Relaxed surfaces of Li2Y2Zn15 (R-3m)

Miller indices refer to the conventional cell with roughly a = 8.9 Å, c = 12.8 Å. A slab's termination, or an adsorbate's site, needn't be the most stable one. Unless it was free, the lattice is the bulk crystal's, which may come from another functional.

A (0001) slab (4 Li, 4 Y and 30 Zn atoms), relaxed in RPBE with the first 18 atoms held:
38
Lattice="9.1435 0 0 -4.5718 7.9185 0 0 0 22.8946" pbc="T T F"
Y 4.572 2.64 10.65
Zn -1.36 2.924 10.745
Zn 1.36 2.924 10.745
Zn -2.719 5.279 10.745
Zn 2.719 5.279 10.745
Zn -1.36 7.634 10.745
Zn 1.36 7.634 10.745
Y 0 0 10.84
Li 0 5.279 12.054
Zn 2.24 1.294 12.769
Zn 6.903 1.294 12.769
Zn 4.572 5.331 12.769
Zn 4.572 0 12.948
Zn -2.286 3.959 12.948
Zn 2.286 3.959 12.948
Zn 0 2.587 13.126
Zn -2.331 6.625 13.126
Zn 2.331 6.625 13.126
Li 0 0 7.379
Zn 4.572 0.112 8.392
Zn 0 2.587 8.351
Zn 2.383 3.903 8.392
Zn 6.761 3.903 8.392
Zn -2.332 6.625 8.351
Zn 2.332 6.625 8.351
Zn 2.242 1.294 8.702
Zn 6.902 1.294 8.702
Zn 4.572 5.33 8.702
Li 0 5.279 8.986
Li 4.572 2.64 14.213
Y 0 0 14.834
Y 0 5.279 15.05
Zn 3.171 0.23 15.304
Zn 5.972 0.23 15.304
Zn 1.785 2.631 15.304
Zn 7.359 2.631 15.304
Zn 3.186 5.057 15.304
Zn 5.958 5.057 15.304

A (0001) slab (4 Li, 4 Y and 30 Zn atoms), relaxed in RPBE with the first 19 atoms held:
38
Lattice="9.1435 0 0 -4.5718 7.9185 0 0 0 22.8946" pbc="T T F"
Zn 3.171 0.23 6.341
Zn 5.972 0.23 6.341
Zn 1.785 2.631 6.341
Zn 7.359 2.631 6.341
Zn 3.186 5.057 6.341
Zn 5.958 5.057 6.341
Y 0 5.279 6.595
Y 0 0 6.81
Li 4.572 2.64 7.431
Zn 0 2.587 8.518
Zn -2.331 6.625 8.518
Zn 2.331 6.625 8.518
Zn 4.572 0 8.697
Zn -2.286 3.959 8.697
Zn 2.286 3.959 8.697
Zn 2.24 1.294 8.876
Zn 6.903 1.294 8.876
Zn 4.572 5.331 8.876
Li 0 5.279 9.59
Y 0 0 10.789
Y 4.572 2.64 10.901
Zn -1.338 2.943 10.943
Zn 1.338 2.943 10.943
Zn -2.692 5.288 10.943
Zn 2.692 5.288 10.943
Zn -1.354 7.606 10.943
Zn 1.354 7.606 10.943
Li 0 5.279 12.659
Zn 2.239 1.293 12.954
Zn 6.905 1.293 12.954
Zn 4.572 5.333 12.954
Zn 4.572 0.119 13.286
Zn 0 2.59 13.338
Zn 2.389 3.9 13.286
Zn 6.755 3.9 13.286
Zn -2.329 6.623 13.338
Zn 2.329 6.623 13.338
Li 0 0 14.298

A (0001) slab with N added as an adsorbate (4 Li, 1 N, 4 Y and 30 Zn atoms), relaxed in RPBE with the first 19 atoms held:
39
Lattice="9.1435 0 0 -4.5718 7.9185 0 0 0 22.8946" pbc="T T F"
Li 0 0 6.129
Zn 4.572 0.112 7.142
Zn 0 2.587 7.101
Zn 2.383 3.903 7.142
Zn 6.761 3.903 7.142
Zn -2.332 6.625 7.101
Zn 2.332 6.625 7.101
Zn 2.242 1.294 7.452
Zn 6.902 1.294 7.452
Zn 4.572 5.33 7.452
Li 0 5.279 7.736
Y 4.572 2.64 9.4
Zn -1.36 2.924 9.495
Zn 1.36 2.924 9.495
Zn -2.719 5.279 9.495
Zn 2.719 5.279 9.495
Zn -1.36 7.634 9.495
Zn 1.36 7.634 9.495
Y 0 0 9.59
Li 0.018 5.289 10.595
Zn 2.249 1.298 11.481
Zn 6.883 1.347 11.529
Zn 4.607 5.287 11.529
Zn -2.265 3.971 11.744
Zn 4.547 0.077 11.772
Zn 2.34 3.899 11.772
Zn 2.327 6.622 11.799
Zn 0.018 2.59 11.942
Zn -2.319 6.639 11.942
Li 4.602 2.657 13.063
Y 4.327 7.777 13.71
Y 0.326 5.467 13.798
N 2.325 6.621 13.969
Zn 3.046 0.227 14.115
Zn 5.869 0.521 14.123
Zn 1.72 2.524 14.115
Zn 7.466 2.739 14.118
Zn 3.386 4.822 14.123
Zn 6.105 5.096 14.118

A (0001) slab with N added as an adsorbate (4 Li, 1 N, 4 Y and 30 Zn atoms), relaxed in RPBE with the first 19 atoms held:
39
Lattice="9.1435 0 0 -4.5718 7.9185 0 0 0 22.8946" pbc="T T F"
Li 0 0 6.129
Zn 4.572 0.112 7.142
Zn 0 2.587 7.101
Zn 2.383 3.903 7.142
Zn 6.761 3.903 7.142
Zn -2.332 6.625 7.101
Zn 2.332 6.625 7.101
Zn 2.242 1.294 7.452
Zn 6.902 1.294 7.452
Zn 4.572 5.33 7.452
Li 0 5.279 7.736
Y 4.572 2.64 9.4
Zn -1.36 2.924 9.495
Zn 1.36 2.924 9.495
Zn -2.719 5.279 9.495
Zn 2.719 5.279 9.495
Zn -1.36 7.634 9.495
Zn 1.36 7.634 9.495
Y 0 0 9.59
Li -0.024 5.265 10.596
Zn 2.301 1.328 11.507
Zn 6.869 1.283 11.504
Zn 4.546 5.308 11.504
Zn 4.58 0.017 11.806
Zn 0.007 2.558 11.846
Zn 2.304 3.958 11.806
Zn -2.353 6.646 11.846
Zn 2.27 6.59 11.843
Zn 6.783 3.916 11.878
Li 4.573 2.64 13.069
Y 4.531 7.895 13.522
Y -0.279 5.118 13.78
Zn 3.149 0.24 14.073
Zn 1.782 2.607 14.073
N -2.149 4.038 14.063
Zn 2.874 5.25 14.203
Zn 1.412 7.783 14.203
Zn 7.246 2.141 14.293
Zn 5.477 5.205 14.293

A (0001) slab (4 Li, 4 Y and 30 Zn atoms), relaxed in RPBE with the first 19 atoms held:
38
Lattice="9.1435 0 0 -4.5718 7.9185 0 0 0 22.8946" pbc="T T F"
Li 0 0 6.129
Zn 4.572 0.112 7.142
Zn 0 2.587 7.101
Zn 2.383 3.903 7.142
Zn 6.761 3.903 7.142
Zn -2.332 6.625 7.101
Zn 2.332 6.625 7.101
Zn 2.242 1.294 7.452
Zn 6.902 1.294 7.452
Zn 4.572 5.33 7.452
Li 0 5.279 7.736
Y 4.572 2.64 9.4
Zn -1.36 2.924 9.495
Zn 1.36 2.924 9.495
Zn -2.719 5.279 9.495
Zn 2.719 5.279 9.495
Zn -1.36 7.634 9.495
Zn 1.36 7.634 9.495
Y 0 0 9.59
Li 0.002 5.28 10.577
Zn 2.261 1.306 11.529
Zn 6.884 1.304 11.529
Zn 4.571 5.31 11.529
Zn 4.572 0.028 11.765
Zn 2.31 3.945 11.765
Zn 6.83 3.943 11.765
Zn 0 2.624 11.927
Zn -2.3 6.607 11.927
Zn 2.297 6.605 11.932
Li 4.571 2.639 13.005
Y 4.57 7.917 13.611
Y -0.001 5.279 13.744
Zn 3.159 0.247 14.098
Zn 5.983 0.246 14.103
Zn 1.794 2.612 14.098
Zn 7.349 2.611 14.098
Zn 3.205 5.059 14.103
Zn 5.936 5.059 14.098
